Relaxed structures: I41/amd Sn(100) on Im-3m Nb(110)

5 cells of Sn(100) on 12 of Nb(110), with [010] along [1-1-1]; the film is strained by +1.3% and −2.2% in the plane and +0.8% along its normal. The learned potential PET-MAD placed the film on the substrate, for up to three pairs of terminations. DFT then relaxed up to 6 Å on each side of the interface, with the rest of the substrate held and the rest of the film rigid, and the same atoms of each slab alone.

The interface (Nb60Sn40), relaxed in r2SCAN+rVV10:
100
Lattice="5.7058 0 0 0 16.1384 0 0 0 33.6" pbc="T T F"
Nb 1.899 2.686 6.554
Nb 4.752 2.686 6.554
Nb 0.949 5.376 6.554
Nb 3.801 5.376 6.554
Nb 2.85 8.065 6.554
Nb 5.703 8.065 6.554
Nb 1.899 10.755 6.554
Nb 4.752 10.755 6.554
Nb 0.949 13.445 6.554
Nb 3.801 13.445 6.554
Nb 2.85 16.134 6.554
Nb 5.703 16.134 6.554
Nb 0.949 1.343 8.779
Nb 3.802 1.343 8.779
Nb 2.851 4.033 8.779
Nb 5.704 4.033 8.779
Nb 1.9 6.723 8.779
Nb 4.753 6.723 8.779
Nb 0.949 9.413 8.779
Nb 3.802 9.413 8.779
Nb 2.851 12.102 8.779
Nb 5.704 12.102 8.779
Nb 1.9 14.792 8.779
Nb 4.753 14.792 8.779
Nb 0 0 11.126
Nb 2.853 0 11.126
Nb 1.902 2.69 11.126
Nb 4.755 2.69 11.126
Nb 0.951 5.38 11.126
Nb 3.804 5.38 11.126
Nb 0 8.069 11.126
Nb 2.853 8.069 11.126
Nb 1.902 10.759 11.126
Nb 4.755 10.759 11.126
Nb 0.951 13.449 11.126
Nb 3.804 13.449 11.126
Nb 0.912 1.349 13.404
Nb 3.761 1.344 13.398
Nb 3.864 9.389 13.45
Nb 0.035 12.095 13.404
Nb 2.892 12.101 13.398
Nb 1.902 14.794 13.393
Nb 4.751 14.789 13.393
Nb 2.79 4.056 13.451
Nb 5.647 4.056 13.466
Nb 1.898 6.719 13.492
Nb 4.757 6.725 13.492
Nb 1.007 9.388 13.465
Nb 1.691 2.598 15.746
Nb 4.534 2.555 15.669
Nb 4.958 10.838 15.745
Nb 2.115 10.886 15.667
Nb 0.94 13.478 15.71
Nb 0.004 16.1 15.709
Nb 3.692 5.329 15.819
Nb 2.959 8.112 15.819
Nb 3.819 13.494 15.768
Nb 2.833 16.082 15.768
Nb 0.845 5.339 15.89
Nb 0.101 8.097 15.89
Sn 1.261 9.985 18.148
Sn 1.611 0.874 18.181
Sn 5.407 3.436 18.152
Sn 2.522 3.936 18.159
Sn 4.787 6.45 18.205
Sn 1.879 6.972 18.2
Sn 4.147 9.486 18.162
Sn 5.044 12.547 18.181
Sn 2.168 13.796 18.202
Sn 4.487 15.756 18.199
Sn 4.84 2.495 21.033
Sn 2.038 4.425 21.048
Sn 4.626 8.99 21.05
Sn 1.822 10.919 21.03
Sn 1.95 1.241 21.054
Sn 4.845 5.742 21.079
Sn 1.82 7.672 21.077
Sn 4.712 12.175 21.054
Sn 1.905 14.176 21.073
Sn 4.754 15.38 21.072
Sn 1.905 0.816 24.029
Sn 4.757 2.908 24.03
Sn 1.905 4.044 24.029
Sn 4.757 6.136 24.03
Sn 1.905 7.271 24.029
Sn 4.757 9.363 24.03
Sn 1.905 10.499 24.029
Sn 4.757 12.591 24.03
Sn 1.905 13.727 24.029
Sn 4.757 15.819 24.03
Sn 1.904 1.24 26.981
Sn 4.758 2.513 26.984
Sn 1.904 4.467 26.981
Sn 4.758 5.74 26.984
Sn 1.904 7.695 26.981
Sn 4.758 8.968 26.984
Sn 1.904 10.923 26.981
Sn 4.758 12.196 26.984
Sn 1.904 14.15 26.981
Sn 4.758 15.423 26.984

The strained slab of I41/amd Sn(100) alone (Sn40), relaxed in r2SCAN+rVV10:
40
Lattice="5.7058 0 0 0 16.1384 0 0 0 22.4" pbc="T T F"
Sn 1.906 1.17 6.788
Sn 4.759 2.552 6.791
Sn 1.906 4.398 6.787
Sn 4.759 5.779 6.792
Sn 1.906 7.625 6.788
Sn 4.759 9.007 6.791
Sn 1.906 10.853 6.788
Sn 4.759 12.235 6.792
Sn 1.906 14.081 6.787
Sn 4.759 15.463 6.791
Sn 1.906 1.198 9.71
Sn 4.759 2.522 9.712
Sn 1.906 4.426 9.709
Sn 4.759 5.75 9.712
Sn 1.906 7.654 9.709
Sn 4.759 8.977 9.712
Sn 1.906 10.881 9.709
Sn 4.759 12.205 9.712
Sn 1.906 14.109 9.709
Sn 4.759 15.433 9.712
Sn 1.909 0.813 12.678
Sn 4.762 2.905 12.679
Sn 1.909 4.041 12.678
Sn 4.762 6.132 12.679
Sn 1.909 7.268 12.678
Sn 4.762 9.36 12.679
Sn 1.909 10.496 12.678
Sn 4.762 12.588 12.679
Sn 1.909 13.724 12.678
Sn 4.762 15.816 12.679
Sn 1.908 1.236 15.63
Sn 4.763 2.509 15.633
Sn 1.908 4.464 15.63
Sn 4.763 5.737 15.633
Sn 1.908 7.692 15.63
Sn 4.763 8.965 15.633
Sn 1.908 10.92 15.63
Sn 4.763 12.193 15.633
Sn 1.908 14.147 15.63
Sn 4.763 15.42 15.633
